Relaxed crystal structures

CsSrF3 (Pm-3m), relaxed in r2SCAN:
{"group": "Pm-3m", "cell": {"a": 4.763}, "sites": [["Cs", "1a", 0, 0, 0], ["Sr", "1b", 0.5, 0.5, 0.5], ["F", "3c", 0, 0.5, 0.5]]}

CsCaF3 (Pm-3m), relaxed in r2SCAN:
{"group": "Pm-3m", "cell": {"a": 4.517}, "sites": [["Cs", "1a", 0, 0, 0], ["Ca", "1b", 0.5, 0.5, 0.5], ["F", "3c", 0, 0.5, 0.5]]}

CsMgF3 (Pm-3m), relaxed in r2SCAN:
{"group": "Pm-3m", "cell": {"a": 4.194}, "sites": [["Cs", "1a", 0, 0, 0], ["Mg", "1b", 0.5, 0.5, 0.5], ["F", "3c", 0, 0.5, 0.5]]}

CsCdF3 (Pm-3m), relaxed in r2SCAN:
{"group": "Pm-3m", "cell": {"a": 4.476}, "sites": [["Cs", "1a", 0, 0, 0], ["Cd", "1b", 0.5, 0.5, 0.5], ["F", "3c", 0, 0.5, 0.5]]}

CsBeF3 (Pm-3m), relaxed in r2SCAN:
{"group": "Pm-3m", "cell": {"a": 3.995}, "sites": [["Cs", "1a", 0, 0, 0], ["Be", "1b", 0.5, 0.5, 0.5], ["F", "3c", 0, 0.5, 0.5]]}

CsCaCl3 (Pm-3m), relaxed in r2SCAN:
{"group": "Pm-3m", "cell": {"a": 5.408}, "sites": [["Cs", "1a", 0, 0, 0], ["Ca", "1b", 0.5, 0.5, 0.5], ["Cl", "3c", 0, 0.5, 0.5]]}
